Relaxed crystal structures

Mg3Pt4Al (P4/mmm), relaxed in r2SCAN:
{"group": "P4/mmm", "cell": {"a": 2.938, "c": 14.108}, "sites": [["Mg", "1a", 0, 0, 0], ["Mg", "2g", 0, 0, 0.2518], ["Pt", "2h", 0.5, 0.5, 0.1263], ["Pt", "2h", 0.5, 0.5, 0.3883], ["Al", "1b", 0, 0, 0.5]]}

Ag4Cd3Al (P4/mmm), relaxed in r2SCAN:
{"group": "P4/mmm", "cell": {"a": 3.09, "c": 15.123}, "sites": [["Ag", "2g", 0, 0, 0.1297], ["Ag", "2g", 0, 0, 0.3904], ["Cd", "1c", 0.5, 0.5, 0], ["Cd", "2h", 0.5, 0.5, 0.258], ["Al", "1d", 0.5, 0.5, 0.5]]}

Ag4Cd3Zn (P4/mmm), relaxed in r2SCAN:
{"group": "P4/mmm", "cell": {"a": 3.128, "c": 14.633}, "sites": [["Ag", "2g", 0, 0, 0.1306], ["Ag", "2g", 0, 0, 0.3931], ["Cd", "1c", 0.5, 0.5, 0], ["Cd", "2h", 0.5, 0.5, 0.2613], ["Zn", "1d", 0.5, 0.5, 0.5]]}

Sc4Mg3Cu (P4/mmm), relaxed in LDA:
{"group": "P4/mmm", "cell": {"a": 3.2, "c": 15.933}, "sites": [["Sc", "2g", 0, 0, 0.1346], ["Sc", "2g", 0, 0, 0.4049], ["Mg", "1c", 0.5, 0.5, 0], ["Mg", "2h", 0.5, 0.5, 0.2673], ["Cu", "1d", 0.5, 0.5, 0.5]]}
